Relaxed structures from a DFT study of interstitial H at the prismatic ⟨a⟩ edge dislocation in Ru (P63/mmc)

They can include metastable forms and reference structures, such as a clean host or a free molecule. Learned potentials proposed many of the starting structures, and made any amorphous part.

The defect in the dipole's cell (HRu648), relaxed in PBEsol with the first 424 atoms held:
649
Lattice="36.5623 0 0 1.2785 27.9945 0 0 0 8.4954" pbc="T T T"
Ru 19.19 1.385 0.001
Ru 33.139 1.44 0.001
Ru 16.396 1.511 0.001
Ru 13.59 1.647 0.001
Ru 35.95 1.571 0.001
Ru 2.203 1.706 0.001
Ru 5.069 1.844 0.001
Ru 10.767 1.772 0.001
Ru 7.897 1.909 0.001
Ru 20.654 3.629 0.001
Ru 23.401 3.554 0.001
Ru 28.887 3.576 0.001
Ru 17.89 3.741 0.001
Ru 31.65 3.666 0.001
Ru 34.426 3.784 0.001
Ru 0.657 3.914 0.001
Ru 15.121 3.865 0.001
Ru 12.313 3.998 0.001
Ru 3.474 4.056 0.001
Ru 9.509 4.143 0.001
Ru 6.395 4.243 0.001
Ru 22.066 5.915 0.001
Ru 24.777 5.869 0.001
Ru 27.488 5.876 0.001
Ru 30.207 5.932 0.001
Ru 19.352 6 0.001
Ru 32.933 6.026 0.001
Ru 16.627 6.112 0.001
Ru 35.669 6.143 0.001
Ru 13.882 6.231 0.001
Ru 1.887 6.271 0.001
Ru 4.671 6.44 0
Ru 8.126 6.424 0.002
Ru 11.076 6.373 0.001
Ru 23.445 8.224 0.001
Ru 26.122 8.202 0.002
Ru 28.802 8.229 0.001
Ru 20.774 8.295 0.001
Ru 31.477 8.304 0.001
Ru 18.115 8.397 0.001
Ru 34.137 8.417 0.001
Ru 15.479 8.521 0.001
Ru 36.764 8.554 0.001
Ru 2.775 8.739 0.001
Ru 12.884 8.674 0.001
Ru 5.314 8.927 0
Ru 10.343 8.872 0.001
Ru 7.816 8.973 0
Ru 24.787 10.545 0.002
Ru 27.44 10.544 0.001
Ru 22.142 10.601 0.001
Ru 30.089 10.6 0.002
Ru 19.509 10.702 0.001
Ru 32.725 10.705 0.001
Ru 16.89 10.828 0.001
Ru 35.343 10.842 0.001
Ru 1.378 11.002 0.001
Ru 14.286 10.968 0.001
Ru 11.699 11.111 0
Ru 3.963 11.15 0
Ru 9.12 11.232 0
Ru 6.54 11.268 0
Ru 18.256 13.143 0.001
Ru 15.657 13.281 0.001
Ru 36.562 13.297 0.001
Ru 2.6 13.446 0.001
Ru 13.059 13.422 0.001
Ru 10.453 13.534 0
Ru 5.211 13.555 0
Ru 7.834 13.588 0
Ru 17.01 15.596 0.001
Ru 1.245 15.732 0.001
Ru 14.404 15.726 0.001
Ru 3.868 15.844 0.001
Ru 11.784 15.834 0.001
Ru 6.508 15.903 0
Ru 9.151 15.898 0
Ru 15.769 18.034 0.001
Ru 2.503 18.141 0.001
Ru 13.133 18.141 0.001
Ru 5.159 18.216 0.001
Ru 7.822 18.243 0
Ru 10.483 18.217 0.001
Ru 14.523 20.439 0.001
Ru 3.776 20.514 0.001
Ru 11.845 20.524 0.001
Ru 6.469 20.566 0.001
Ru 9.158 20.57 0.001
Ru 15.982 22.708 0.001
Ru 2.343 22.786 0.001
Ru 13.249 22.813 0.001
Ru 5.077 22.868 0.001
Ru 7.804 22.904 0.001
Ru 10.526 22.884 0.001
Ru 17.467 24.945 0.001
Ru 3.651 25.136 0.001
Ru 14.694 25.067 0.001
Ru 6.417 25.216 0.001
Ru 9.171 25.229 0.001
Ru 11.925 25.176 0.001
Ru 16.175 27.292 0.001
Ru 2.173 27.36 0.001
Ru 13.38 27.418 0.001
Ru 4.981 27.483 0.001
Ru 10.567 27.534 0.001
Ru 7.786 27.562 0.001
Ru 17.763 0.703 2.125
Ru 14.957 0.839 2.125
Ru 34.579 0.771 2.125
Ru 0.827 0.902 2.125
Ru 3.659 1.037 2.125
Ru 12.157 0.965 2.125
Ru 6.496 1.134 2.125
Ru 9.307 1.102 2.125
Ru 19.245 2.928 2.125
Ru 16.472 3.05 2.125
Ru 33.07 2.978 2.125
Ru 35.86 3.106 2.125
Ru 2.108 3.243 2.125
Ru 13.678 3.187 2.125
Ru 10.872 3.315 2.124
Ru 4.968 3.399 2.125
Ru 7.934 3.515 2.124
Ru 23.413 5.112 2.125
Ru 26.134 5.093 2.125
Ru 28.861 5.13 2.125
Ru 20.689 5.183 2.125
Ru 31.595 5.213 2.125
Ru 17.957 5.288 2.125
Ru 34.339 5.323 2.125
Ru 0.541 5.446 2.125
Ru 15.217 5.404 2.125
Ru 12.43 5.527 2.125
Ru 3.346 5.568 2.125
Ru 6.318 5.638 2.125
Ru 9.603 5.611 2.124
Ru 24.779 7.427 2.125
Ru 27.469 7.432 2.125
Ru 22.092 7.472 2.125
Ru 30.161 7.484 2.125
Ru 19.414 7.556 2.125
Ru 32.845 7.577 2.125
Ru 16.748 7.666 2.125
Ru 35.508 7.695 2.125
Ru 1.57 7.84 2.125
Ru 14.112 7.795 2.125
Ru 4.108 8.04 2.125
Ru 6.596 8.019 2.122
Ru 11.534 7.96 2.124
Ru 9.025 8.075 2.125
Ru 23.453 9.779 2.125
Ru 26.115 9.755 2.125
Ru 28.778 9.782 2.125
Ru 20.803 9.855 2.125
Ru 31.433 9.858 2.125
Ru 18.169 9.961 2.125
Ru 34.069 9.974 2.125
Ru 15.552 10.085 2.125
Ru 36.681 10.11 2.125
Ru 12.957 10.219 2.124
Ru 2.706 10.267 2.124
Ru 5.28 10.43 2.124
Ru 10.38 10.374 2.124
Ru 7.823 10.495 2.124
Ru 19.533 12.269 2.125
Ru 16.926 12.399 2.125
Ru 35.298 12.409 2.125
Ru 14.328 12.541 2.125
Ru 1.331 12.571 2.125
Ru 3.927 12.704 2.124
Ru 11.735 12.678 2.124
Ru 6.529 12.803 2.124
Ru 9.135 12.777 2.124
Ru 18.28 14.714 2.125
Ru 15.679 14.852 2.125
Ru 36.534 14.86 2.125
Ru 2.579 14.997 2.124
Ru 13.073 14.981 2.124
Ru 5.198 15.096 2.124
Ru 7.83 15.126 2.124
Ru 10.457 15.081 2.124
Ru 17.046 17.167 2.125
Ru 1.212 17.295 2.125
Ru 14.427 17.294 2.125
Ru 3.847 17.399 2.124
Ru 11.796 17.395 2.124
Ru 6.497 17.454 2.124
Ru 9.149 17.451 2.124
Ru 15.822 19.598 2.125
Ru 2.46 19.695 2.125
Ru 13.163 19.7 2.124
Ru 5.136 19.769 2.124
Ru 7.815 19.795 2.124
Ru 10.493 19.772 2.124
Ru 14.585 21.995 2.125
Ru 3.73 22.066 2.125
Ru 6.45 22.121 2.124
Ru 9.16 22.127 2.124
Ru 11.872 22.081 2.124
Ru 2.289 24.333 2.125
Ru 16.049 24.255 2.125
Ru 5.052 24.422 2.124
Ru 10.537 24.442 2.125
Ru 13.284 24.367 2.125
Ru 7.796 24.463 2.124
Ru 17.544 26.485 2.125
Ru 14.748 26.611 2.125
Ru 37.363 26.559 2.125
Ru 3.606 26.682 2.125
Ru 11.949 26.733 2.125
Ru 6.4 26.777 2.125
Ru 9.174 26.795 2.124
Ru 19.19 1.385 4.249
Ru 33.139 1.44 4.249
Ru 16.396 1.511 4.249
Ru 13.59 1.647 4.249
Ru 35.95 1.571 4.249
Ru 2.203 1.706 4.249
Ru 5.069 1.844 4.248
Ru 10.767 1.772 4.249
Ru 7.897 1.909 4.248
Ru 20.654 3.629 4.249
Ru 23.401 3.554 4.249
Ru 28.887 3.576 4.249
Ru 17.89 3.741 4.249
Ru 31.65 3.666 4.249
Ru 34.426 3.784 4.249
Ru 0.657 3.914 4.249
Ru 15.121 3.864 4.249
Ru 12.313 3.998 4.249
Ru 3.474 4.056 4.248
Ru 9.509 4.143 4.249
Ru 6.395 4.243 4.249
Ru 22.066 5.915 4.249
Ru 24.777 5.869 4.249
Ru 27.488 5.876 4.249
Ru 30.207 5.932 4.249
Ru 19.352 6 4.249
Ru 32.933 6.026 4.249
Ru 16.627 6.112 4.249
Ru 35.669 6.143 4.249
Ru 13.882 6.231 4.248
Ru 1.887 6.271 4.248
Ru 4.671 6.439 4.248
Ru 8.126 6.424 4.25
Ru 11.076 6.373 4.249
Ru 23.445 8.224 4.249
Ru 26.122 8.202 4.249
Ru 28.802 8.229 4.249
Ru 20.774 8.295 4.249
Ru 31.477 8.304 4.249
Ru 18.115 8.397 4.249
Ru 34.137 8.417 4.249
Ru 15.479 8.521 4.249
Ru 36.764 8.554 4.249
Ru 2.775 8.739 4.248
Ru 12.884 8.674 4.248
Ru 5.314 8.927 4.248
Ru 10.343 8.872 4.249
Ru 7.816 8.973 4.247
Ru 24.787 10.545 4.249
Ru 27.44 10.544 4.249
Ru 22.142 10.601 4.249
Ru 30.089 10.6 4.249
Ru 19.509 10.702 4.249
Ru 32.725 10.705 4.249
Ru 16.89 10.828 4.249
Ru 35.343 10.842 4.249
Ru 1.378 11.002 4.248
Ru 14.286 10.968 4.249
Ru 11.699 11.111 4.248
Ru 3.963 11.15 4.248
Ru 9.12 11.232 4.248
Ru 6.54 11.268 4.248
Ru 18.256 13.143 4.249
Ru 15.657 13.281 4.249
Ru 36.562 13.297 4.249
Ru 2.6 13.446 4.248
Ru 13.059 13.422 4.248
Ru 10.453 13.534 4.248
Ru 5.211 13.555 4.248
Ru 7.834 13.588 4.248
Ru 17.01 15.596 4.249
Ru 1.245 15.732 4.248
Ru 14.404 15.726 4.248
Ru 3.868 15.844 4.248
Ru 11.784 15.834 4.248
Ru 6.508 15.903 4.248
Ru 9.151 15.898 4.248
Ru 15.769 18.034 4.249
Ru 2.503 18.141 4.248
Ru 13.133 18.141 4.248
Ru 5.159 18.216 4.248
Ru 7.822 18.243 4.248
Ru 10.483 18.217 4.248
Ru 14.523 20.439 4.248
Ru 3.776 20.514 4.248
Ru 11.845 20.524 4.248
Ru 6.469 20.566 4.248
Ru 9.158 20.57 4.248
Ru 15.982 22.708 4.249
Ru 2.343 22.786 4.249
Ru 13.249 22.813 4.248
Ru 5.077 22.868 4.248
Ru 7.804 22.904 4.248
Ru 10.526 22.884 4.248
Ru 17.467 24.945 4.249
Ru 3.651 25.136 4.249
Ru 14.694 25.067 4.249
Ru 6.417 25.216 4.248
Ru 9.171 25.229 4.248
Ru 11.925 25.176 4.248
Ru 16.175 27.292 4.249
Ru 2.173 27.36 4.249
Ru 13.38 27.418 4.249
Ru 4.981 27.483 4.249
Ru 10.567 27.534 4.248
Ru 7.786 27.562 4.248
Ru 17.763 0.703 6.373
Ru 14.957 0.839 6.372
Ru 34.579 0.771 6.373
Ru 0.827 0.902 6.372
Ru 3.659 1.037 6.372
Ru 12.157 0.965 6.373
Ru 6.496 1.134 6.372
Ru 9.307 1.102 6.372
Ru 19.245 2.928 6.373
Ru 16.472 3.05 6.373
Ru 33.07 2.978 6.373
Ru 35.86 3.106 6.372
Ru 2.108 3.243 6.372
Ru 13.678 3.187 6.373
Ru 10.872 3.315 6.372
Ru 4.968 3.399 6.372
Ru 7.934 3.515 6.372
Ru 23.413 5.112 6.373
Ru 26.134 5.093 6.373
Ru 28.861 5.13 6.373
Ru 20.689 5.183 6.373
Ru 31.595 5.213 6.373
Ru 17.957 5.288 6.373
Ru 34.339 5.323 6.372
Ru 0.541 5.446 6.372
Ru 15.217 5.404 6.373
Ru 12.43 5.527 6.373
Ru 3.346 5.568 6.373
Ru 6.318 5.638 6.373
Ru 9.602 5.611 6.372
Ru 24.779 7.427 6.373
Ru 27.469 7.432 6.373
Ru 22.092 7.472 6.373
Ru 30.161 7.484 6.373
Ru 19.414 7.556 6.373
Ru 32.845 7.577 6.372
Ru 16.748 7.666 6.373
Ru 35.508 7.695 6.373
Ru 1.57 7.84 6.373
Ru 14.112 7.795 6.372
Ru 4.108 8.04 6.372
Ru 6.596 8.019 6.37
Ru 11.534 7.96 6.372
Ru 9.025 8.075 6.372
Ru 23.453 9.779 6.373
Ru 26.115 9.755 6.373
Ru 28.778 9.782 6.373
Ru 20.803 9.855 6.373
Ru 31.433 9.858 6.373
Ru 18.169 9.961 6.373
Ru 34.069 9.974 6.373
Ru 15.552 10.085 6.372
Ru 36.681 10.11 6.372
Ru 12.957 10.219 6.372
Ru 2.706 10.267 6.372
Ru 5.28 10.43 6.371
Ru 10.38 10.374 6.372
Ru 7.823 10.495 6.371
Ru 19.533 12.269 6.373
Ru 16.926 12.399 6.372
Ru 35.298 12.409 6.372
Ru 14.328 12.541 6.372
Ru 1.331 12.571 6.372
Ru 3.927 12.704 6.372
Ru 11.735 12.678 6.372
Ru 6.529 12.803 6.371
Ru 9.135 12.777 6.371
Ru 18.28 14.714 6.372
Ru 15.679 14.852 6.372
Ru 36.534 14.86 6.372
Ru 2.579 14.997 6.372
Ru 13.073 14.981 6.372
Ru 5.198 15.096 6.371
Ru 7.83 15.126 6.372
Ru 10.457 15.081 6.371
Ru 17.046 17.167 6.372
Ru 1.212 17.295 6.372
Ru 14.427 17.294 6.372
Ru 3.847 17.399 6.372
Ru 11.796 17.395 6.372
Ru 6.497 17.454 6.372
Ru 9.149 17.451 6.372
Ru 15.822 19.598 6.372
Ru 2.46 19.695 6.372
Ru 13.163 19.7 6.372
Ru 5.136 19.769 6.372
Ru 7.815 19.795 6.372
Ru 10.493 19.772 6.372
Ru 14.585 21.995 6.372
Ru 3.73 22.066 6.372
Ru 6.45 22.121 6.372
Ru 9.16 22.127 6.372
Ru 11.872 22.081 6.372
Ru 2.289 24.333 6.372
Ru 16.049 24.255 6.372
Ru 5.052 24.422 6.372
Ru 10.537 24.442 6.372
Ru 13.284 24.367 6.372
Ru 7.796 24.463 6.372
Ru 17.544 26.485 6.372
Ru 14.748 26.611 6.372
Ru 37.363 26.559 6.372
Ru 3.606 26.682 6.372
Ru 11.949 26.733 6.372
Ru 6.4 26.777 6.372
Ru 9.174 26.795 6.372
Ru 21.987 1.265 0
Ru 30.333 1.316 0
Ru 26.142 3.534 0
Ru 23.479 12.916 0.003
Ru 26.106 12.87 0.005
Ru 28.739 12.9 0.005
Ru 20.863 13.015 0.002
Ru 31.358 13.001 0.003
Ru 33.965 13.139 0.002
Ru 24.801 15.218 0.006
Ru 27.408 15.19 0.009
Ru 22.201 15.318 0.004
Ru 30.012 15.29 0.005
Ru 32.607 15.427 0.004
Ru 19.609 15.454 0.002
Ru 35.201 15.59 0.002
Ru 26.118 17.501 0.013
Ru 23.558 17.623 0.006
Ru 28.66 17.563 0.012
Ru 31.234 17.73 0.004
Ru 20.981 17.776 0.002
Ru 18.385 17.91 0.001
Ru 33.819 17.887 0.002
Ru 36.431 18.025 0.001
Ru 24.913 19.909 -0.001
Ru 29.836 19.95 0.003
Ru 22.406 20.04 0.003
Ru 19.825 20.2 0
Ru 32.371 20.158 0.003
Ru 17.189 20.328 0.001
Ru 34.993 20.304 0.001
Ru 1.093 20.422 0.001
Ru 18.717 22.591 0.001
Ru 33.4 22.554 0
Ru 36.164 22.676 0.001
Ru 20.254 24.81 -0.001
Ru 34.644 24.893 0
Ru 37.432 25.021 0.001
Ru 21.778 27.032 -0.001
Ru 33.114 27.097 0
Ru 18.98 27.158 0.001
Ru 35.924 27.229 0.001
Ru 27.347 19.967 0.108
Ru 26.152 0.433 2.122
Ru 23.37 0.464 2.123
Ru 28.956 0.515 2.122
Ru 20.558 0.579 2.123
Ru 31.766 0.639 2.124
Ru 22.014 2.821 2.124
Ru 24.769 2.768 2.124
Ru 27.522 2.782 2.124
Ru 30.288 2.863 2.124
Ru 24.785 12.098 2.127
Ru 27.43 12.094 2.127
Ru 22.152 12.162 2.126
Ru 30.069 12.154 2.127
Ru 32.692 12.266 2.126
Ru 26.102 14.407 2.13
Ru 28.728 14.441 2.13
Ru 23.483 14.461 2.129
Ru 31.338 14.55 2.128
Ru 20.877 14.573 2.127
Ru 33.937 14.701 2.126
Ru 27.399 16.726 2.136
Ru 24.816 16.761 2.131
Ru 29.978 16.84 2.132
Ru 22.238 16.885 2.128
Ru 19.651 17.028 2.126
Ru 32.561 16.995 2.127
Ru 35.157 17.156 2.126
Ru 23.594 19.126 2.128
Ru 28.636 19.055 2.144
Ru 21.053 19.321 2.126
Ru 31.166 19.257 2.128
Ru 33.739 19.442 2.125
Ru 18.458 19.473 2.125
Ru 36.364 19.582 2.125
Ru 22.847 21.622 2.12
Ru 25.803 21.561 2.088
Ru 29.254 21.553 2.113
Ru 32.058 21.723 2.123
Ru 20.052 21.765 2.124
Ru 17.308 21.882 2.124
Ru 34.832 21.856 2.124
Ru 1.007 21.972 2.124
Ru 24.42 23.85 2.117
Ru 27.532 23.753 2.111
Ru 30.469 23.937 2.119
Ru 21.622 24.001 2.121
Ru 18.815 24.13 2.124
Ru 33.281 24.087 2.123
Ru 36.077 24.215 2.124
Ru 26.034 26.087 2.119
Ru 28.872 26.149 2.119
Ru 23.17 26.226 2.121
Ru 20.345 26.349 2.123
Ru 31.734 26.293 2.121
Ru 34.553 26.428 2.123
Ru 26.112 19.012 2.152
Ru 24.765 1.201 4.247
Ru 27.538 1.219 4.247
Ru 21.987 1.264 4.247
Ru 30.334 1.316 4.247
Ru 26.142 3.534 4.248
Ru 33.965 13.139 4.25
Ru 19.609 15.454 4.25
Ru 35.201 15.59 4.25
Ru 18.385 17.91 4.249
Ru 36.431 18.025 4.249
Ru 22.405 20.04 4.249
Ru 27.344 19.988 4.241
Ru 19.825 20.2 4.249
Ru 32.371 20.158 4.248
Ru 17.189 20.328 4.249
Ru 34.993 20.304 4.248
Ru 1.093 20.422 4.249
Ru 24.311 22.377 4.24
Ru 27.605 22.367 4.239
Ru 30.603 22.425 4.24
Ru 21.499 22.471 4.244
Ru 18.717 22.591 4.248
Ru 33.4 22.554 4.246
Ru 36.163 22.676 4.248
Ru 25.979 24.483 4.24
Ru 28.982 24.595 4.24
Ru 23.063 24.685 4.242
Ru 20.254 24.81 4.247
Ru 31.83 24.756 4.244
Ru 34.644 24.893 4.247
Ru 37.431 25.021 4.248
Ru 24.628 26.897 4.245
Ru 27.442 26.859 4.242
Ru 21.778 27.031 4.246
Ru 30.278 26.962 4.246
Ru 33.114 27.096 4.246
Ru 18.98 27.158 4.248
Ru 35.923 27.229 4.248
Ru 23.479 12.915 4.251
Ru 26.106 12.869 4.252
Ru 28.739 12.9 4.252
Ru 20.863 13.015 4.25
Ru 31.358 13 4.251
Ru 24.801 15.219 4.255
Ru 27.408 15.19 4.255
Ru 22.202 15.318 4.252
Ru 30.012 15.291 4.255
Ru 32.606 15.427 4.251
Ru 26.117 17.496 4.261
Ru 23.557 17.623 4.255
Ru 28.659 17.56 4.261
Ru 31.233 17.73 4.254
Ru 20.981 17.776 4.251
Ru 33.819 17.887 4.25
Ru 24.912 19.911 4.268
Ru 29.834 19.955 4.254
Ru 25.732 21.564 6.338
Ru 26.152 0.434 6.37
Ru 23.368 0.466 6.37
Ru 28.957 0.516 6.37
Ru 20.558 0.579 6.371
Ru 31.767 0.639 6.371
Ru 22.014 2.821 6.372
Ru 24.769 2.768 6.372
Ru 27.522 2.782 6.372
Ru 30.288 2.863 6.372
Ru 24.785 12.098 6.375
Ru 27.43 12.095 6.375
Ru 22.152 12.162 6.374
Ru 30.069 12.154 6.374
Ru 32.692 12.266 6.374
Ru 26.103 14.407 6.378
Ru 28.727 14.44 6.378
Ru 23.484 14.462 6.376
Ru 20.878 14.574 6.374
Ru 31.337 14.551 6.376
Ru 33.937 14.702 6.374
Ru 27.398 16.719 6.383
Ru 24.82 16.769 6.381
Ru 29.974 16.849 6.381
Ru 22.24 16.885 6.377
Ru 19.651 17.028 6.374
Ru 32.561 16.995 6.375
Ru 35.157 17.156 6.373
Ru 26.139 19.015 6.388
Ru 23.599 19.13 6.376
Ru 28.621 19.068 6.379
Ru 21.057 19.324 6.374
Ru 31.163 19.264 6.375
Ru 33.736 19.444 6.373
Ru 18.459 19.473 6.373
Ru 36.363 19.582 6.373
Ru 22.837 21.627 6.369
Ru 29.306 21.561 6.362
Ru 32.07 21.727 6.37
Ru 20.049 21.766 6.372
Ru 17.308 21.882 6.372
Ru 34.834 21.857 6.372
Ru 1.007 21.972 6.372
Ru 27.527 23.791 6.35
Ru 24.411 23.864 6.365
Ru 30.475 23.944 6.368
Ru 21.621 24.002 6.369
Ru 18.814 24.131 6.372
Ru 33.282 24.088 6.37
Ru 36.077 24.215 6.372
Ru 26.034 26.088 6.366
Ru 28.872 26.149 6.367
Ru 23.166 26.229 6.369
Ru 20.345 26.35 6.371
Ru 31.737 26.295 6.37
Ru 34.553 26.428 6.371
H 27.503 21.196 6.892
Ru 24.765 1.202 8.494
Ru 27.538 1.22 8.494
Ru 24.313 22.38 8.488
Ru 27.59 22.378 8.467
Ru 30.608 22.425 8.494
Ru 21.499 22.471 8.493
Ru 25.981 24.489 8.49
Ru 28.975 24.593 8.489
Ru 23.063 24.685 8.493
Ru 31.831 24.757 8.494
Ru 24.627 26.899 8.492
Ru 27.441 26.86 8.492
Ru 30.279 26.962 8.493

The defect in the perfect supercell (HRu256), relaxed in PBEsol with the first 40 atoms held:
257
Lattice="21.528 0 0 10.764 18.6438 0 0 0 8.4954" pbc="T T T"
Ru 10.762 1.553 0
Ru 10.762 6.214 0
Ru 6.726 8.544 0
Ru 14.799 8.544 0
Ru 18.835 10.874 0
Ru 21.526 10.874 0
Ru 24.217 10.874 0
Ru 20.181 13.205 0
Ru 22.872 13.205 0
Ru 21.526 15.535 0
Ru 10.766 3.108 2.124
Ru 9.42 5.439 2.124
Ru 12.111 5.439 2.124
Ru 8.075 7.769 2.124
Ru 10.766 7.769 2.124
Ru 13.457 7.769 2.124
Ru 17.493 10.1 2.124
Ru 25.566 10.1 2.124
Ru 21.53 12.43 2.124
Ru 21.53 17.091 2.124
Ru 10.762 1.553 4.248
Ru 10.762 6.214 4.248
Ru 6.726 8.544 4.248
Ru 14.799 8.544 4.248
Ru 18.835 10.874 4.248
Ru 21.526 10.874 4.248
Ru 24.217 10.874 4.248
Ru 20.181 13.205 4.248
Ru 22.872 13.205 4.248
Ru 21.526 15.535 4.248
Ru 10.766 3.108 6.372
Ru 9.42 5.439 6.372
Ru 12.111 5.439 6.372
Ru 8.075 7.769 6.372
Ru 10.766 7.769 6.372
Ru 13.457 7.769 6.372
Ru 17.493 10.1 6.372
Ru 25.566 10.1 6.372
Ru 21.53 12.43 6.372
Ru 21.53 17.091 6.372
Ru 5.383 1.553 0
Ru 8.073 1.553 0
Ru 13.452 1.553 0
Ru 16.142 1.553 0
Ru 4.037 3.885 0
Ru 6.727 3.884 0
Ru 9.417 3.883 0
Ru 12.107 3.883 0
Ru 14.798 3.884 0
Ru 17.488 3.885 0
Ru 5.381 6.215 0
Ru 8.071 6.214 0
Ru 13.453 6.213 0
Ru 16.143 6.215 0
Ru 18.834 6.215 0
Ru 21.526 6.215 0
Ru 24.218 6.215 0
Ru 9.417 8.544 0
Ru 12.107 8.544 0
Ru 17.489 8.544 0
Ru 20.181 8.545 0
Ru 22.872 8.545 0
Ru 25.563 8.544 0
Ru 8.071 10.873 0
Ru 10.762 10.873 0
Ru 13.453 10.873 0
Ru 16.144 10.874 0
Ru 26.908 10.874 0
Ru 9.416 13.203 0
Ru 12.109 13.203 0
Ru 14.8 13.203 0
Ru 17.491 13.204 0
Ru 25.563 13.205 0
Ru 28.253 13.204 0
Ru 16.146 15.534 0
Ru 18.836 15.535 0
Ru 24.217 15.535 0
Ru 26.908 15.535 0
Ru 17.492 17.866 0
Ru 20.181 17.866 0
Ru 22.871 17.866 0
Ru 25.561 17.866 0
Ru 1.378 0.795 2.101
Ru 4.042 0.779 2.124
Ru 6.734 0.778 2.123
Ru 9.421 0.778 2.124
Ru 12.111 0.778 2.124
Ru 14.8 0.778 2.124
Ru 17.492 0.78 2.124
Ru 20.157 0.795 2.101
Ru 2.696 3.111 2.124
Ru 5.387 3.11 2.124
Ru 8.076 3.109 2.124
Ru 13.456 3.109 2.124
Ru 16.147 3.11 2.124
Ru 18.837 3.111 2.123
Ru 21.531 3.12 2.121
Ru 4.041 5.442 2.124
Ru 6.73 5.439 2.124
Ru 14.802 5.44 2.124
Ru 17.492 5.442 2.124
Ru 20.184 5.442 2.124
Ru 22.877 5.441 2.124
Ru 5.385 7.77 2.124
Ru 16.148 7.77 2.124
Ru 18.839 7.771 2.124
Ru 21.53 7.77 2.124
Ru 24.222 7.771 2.124
Ru 6.729 10.1 2.124
Ru 9.421 10.099 2.124
Ru 12.112 10.099 2.124
Ru 14.803 10.099 2.124
Ru 20.184 10.1 2.124
Ru 22.875 10.1 2.124
Ru 8.074 12.428 2.124
Ru 10.767 12.429 2.123
Ru 13.459 12.428 2.124
Ru 16.149 12.429 2.124
Ru 18.84 12.43 2.124
Ru 24.221 12.43 2.124
Ru 26.911 12.43 2.124
Ru 9.422 14.758 2.123
Ru 12.112 14.758 2.123
Ru 14.805 14.759 2.123
Ru 17.495 14.76 2.124
Ru 20.185 14.76 2.124
Ru 22.875 14.761 2.124
Ru 25.566 14.761 2.124
Ru 28.257 14.759 2.124
Ru 10.767 17.058 2.101
Ru 13.468 17.086 2.121
Ru 16.152 17.091 2.123
Ru 18.841 17.091 2.124
Ru 24.22 17.091 2.124
Ru 26.91 17.092 2.124
Ru 29.596 17.087 2.12
H 0.002 0 3.185
Ru 5.384 1.553 4.247
Ru 8.073 1.553 4.248
Ru 13.452 1.553 4.248
Ru 16.142 1.553 4.247
Ru 4.037 3.885 4.247
Ru 6.727 3.884 4.247
Ru 9.417 3.884 4.248
Ru 12.107 3.883 4.248
Ru 14.798 3.884 4.247
Ru 17.488 3.885 4.247
Ru 20.181 3.887 4.247
Ru 22.872 3.886 4.247
Ru 5.381 6.215 4.248
Ru 8.072 6.214 4.248
Ru 13.453 6.214 4.248
Ru 16.143 6.215 4.248
Ru 18.834 6.216 4.248
Ru 21.526 6.216 4.248
Ru 24.219 6.217 4.247
Ru 9.417 8.544 4.248
Ru 12.108 8.543 4.248
Ru 17.489 8.545 4.248
Ru 20.18 8.545 4.248
Ru 22.872 8.545 4.248
Ru 25.563 8.545 4.248
Ru 8.071 10.873 4.248
Ru 10.762 10.874 4.247
Ru 13.454 10.873 4.247
Ru 16.144 10.874 4.248
Ru 26.908 10.874 4.248
Ru 9.416 13.203 4.247
Ru 12.109 13.203 4.247
Ru 14.801 13.202 4.247
Ru 17.491 13.204 4.248
Ru 25.562 13.205 4.248
Ru 28.252 13.202 4.248
Ru 13.457 15.534 4.247
Ru 16.146 15.534 4.248
Ru 18.836 15.535 4.247
Ru 24.217 15.535 4.248
Ru 26.907 15.535 4.247
Ru 29.598 15.534 4.247
Ru 14.803 17.864 4.247
Ru 17.494 17.866 4.247
Ru 20.182 17.866 4.248
Ru 22.872 17.866 4.248
Ru 25.56 17.866 4.248
Ru 28.252 17.865 4.247
Ru 2.699 1.558 4.25
Ru 18.826 1.558 4.25
Ru 21.527 1.586 4.269
Ru 10.763 15.525 4.25
Ru 12.138 17.85 4.269
Ru 30.917 17.85 4.269
Ru 1.355 0.782 6.375
Ru 4.043 0.779 6.372
Ru 6.732 0.778 6.371
Ru 9.421 0.778 6.372
Ru 12.111 0.778 6.372
Ru 14.801 0.778 6.371
Ru 17.491 0.779 6.372
Ru 20.18 0.782 6.375
Ru 2.696 3.111 6.372
Ru 5.386 3.109 6.372
Ru 8.076 3.109 6.372
Ru 13.457 3.109 6.372
Ru 16.147 3.11 6.372
Ru 18.837 3.112 6.372
Ru 21.531 3.115 6.377
Ru 4.04 5.441 6.371
Ru 6.73 5.439 6.372
Ru 14.802 5.439 6.372
Ru 17.493 5.441 6.371
Ru 20.184 5.442 6.371
Ru 22.877 5.442 6.371
Ru 5.385 7.77 6.372
Ru 16.148 7.77 6.372
Ru 18.839 7.771 6.372
Ru 21.53 7.771 6.372
Ru 24.222 7.771 6.372
Ru 6.729 10.1 6.372
Ru 9.421 10.099 6.371
Ru 12.112 10.099 6.372
Ru 14.803 10.099 6.372
Ru 20.185 10.1 6.372
Ru 22.875 10.1 6.372
Ru 8.075 12.429 6.371
Ru 10.767 12.429 6.371
Ru 13.458 12.429 6.371
Ru 16.149 12.429 6.372
Ru 18.84 12.43 6.372
Ru 24.221 12.43 6.372
Ru 26.911 12.43 6.372
Ru 9.42 14.758 6.372
Ru 12.114 14.757 6.372
Ru 14.805 14.759 6.371
Ru 17.495 14.76 6.371
Ru 20.185 14.76 6.372
Ru 22.876 14.761 6.372
Ru 25.566 14.761 6.372
Ru 28.257 14.759 6.371
Ru 10.767 17.085 6.375
Ru 13.463 17.088 6.377
Ru 16.152 17.091 6.371
Ru 18.841 17.091 6.372
Ru 24.22 17.091 6.372
Ru 26.91 17.091 6.371
Ru 29.599 17.089 6.377
Ru 2.696 1.556 8.49
Ru 18.831 1.557 8.49
Ru 21.527 1.56 8.491
Ru 20.18 3.887 8.494
Ru 22.874 3.887 8.494
Ru 10.763 15.529 8.489
Ru 13.457 15.533 8.493
Ru 29.598 15.533 8.494
Ru 12.115 17.863 8.491
Ru 14.803 17.865 8.493
Ru 28.251 17.866 8.494
Ru 30.94 17.863 8.491
